Relaxed surfaces of CoNi (R-3m)

Miller indices refer to the conventional cell with roughly a = 2.5 Å, c = 24.1 Å. A slab's termination, or an adsorbate's site, needn't be the most stable one. Unless it was free, the lattice is the bulk crystal's, which may come from another functional.

A (0001) slab (4 Co and 4 Ni atoms, net moment 10.3 μB), relaxed in r2SCAN:
8
Lattice="2.4626 0 0 -1.2313 2.1326 0 0 0 28.1374" pbc="T T F"
Ni 0 0 7.033
Co 0 1.422 9.028
Co 1.231 0.711 11.038
Ni 0 0 13.056
Ni 0 1.422 15.081
Co 1.231 0.711 17.099
Co 0 0 19.109
Ni 0 1.422 21.104

A (10-14) slab (12 Co and 12 Ni atoms, net moment 31.1 μB), relaxed in r2SCAN:
24
Lattice="2.4626 0 0 0 8.5578 0 0 0 24.0841" pbc="T T F"
Ni 0 7.149 7.043
Ni 1.231 0.726 7.057
Co 0 2.844 7.059
Co 1.231 5.018 7.063
Ni 0 1.425 9.025
Co 1.231 3.578 8.99
Co 0 5.697 9.011
Ni 1.231 7.836 9.037
Ni 1.231 2.135 11.029
Co 0 4.278 11.037
Co 1.231 6.405 11.047
Ni 0 8.546 11.045
Ni 0 2.847 13.039
Co 1.231 4.987 13.037
Co 0 7.114 13.047
Ni 1.231 0.7 13.056
Ni 1.231 3.556 15.047
Ni 0 1.409 15.059
Co 0 5.695 15.074
Co 1.231 7.815 15.094
Ni 1.231 2.108 17.028
Ni 0 4.243 17.041
Co 1.231 6.374 17.021
Co 0 8.549 17.025

A (10-11) slab (10 Co and 10 Ni atoms, net moment 25.8 μB), relaxed in r2SCAN:
20
Lattice="2.4626 0 0 -1.2313 8.1028 0 0 0 24.1117" pbc="T T F"
Ni 1.231 1 7.11
Co 0 2.988 7.617
Co 1.231 5.093 8.127
Ni 0 7.142 8.562
Ni 0 1.109 9.153
Co 1.231 3.216 9.664
Co 0 5.27 10.179
Ni 1.231 7.336 10.716
Ni 1.231 1.321 11.27
Co 0 3.402 11.798
Co 1.231 5.449 12.313
Ni 0 7.53 12.841
Ni 0 1.516 13.396
Co 1.231 3.581 13.933
Co 0 5.635 14.448
Ni 1.231 7.743 14.959
Ni 1.231 1.709 15.55
Co 0 3.758 15.985
Co 1.231 5.863 16.494
Ni 0 7.851 17.001

A (10-17) slab (12 Co and 12 Ni atoms, net moment 31.3 μB), relaxed in r2SCAN:
24
Lattice="2.4626 0 0 -1.2313 9.4822 0 0 0 24.4543" pbc="T T F"
Ni 1.231 3.392 7.091
Co 0 1.351 7.521
Co 0 8.704 7.968
Ni 1.231 6.646 8.393
Ni 0 4.561 8.796
Co 1.231 2.448 9.272
Co 0 0.355 9.703
Ni 0 7.729 10.179
Ni 1.231 5.628 10.642
Co 0 3.54 11.106
Co 1.231 1.45 11.556
Ni 1.231 8.843 11.988
Ni 0 6.763 12.466
Co 1.231 4.674 12.898
Co 0 2.585 13.349
Ni 1.231 0.496 13.812
Ni 1.231 7.878 14.276
Co 0 5.769 14.751
Co 1.231 3.677 15.182
Ni 0 1.564 15.658
Ni 0 8.961 16.061
Co 1.231 6.903 16.486
Co 0 4.774 16.933
Ni 1.231 2.732 17.363
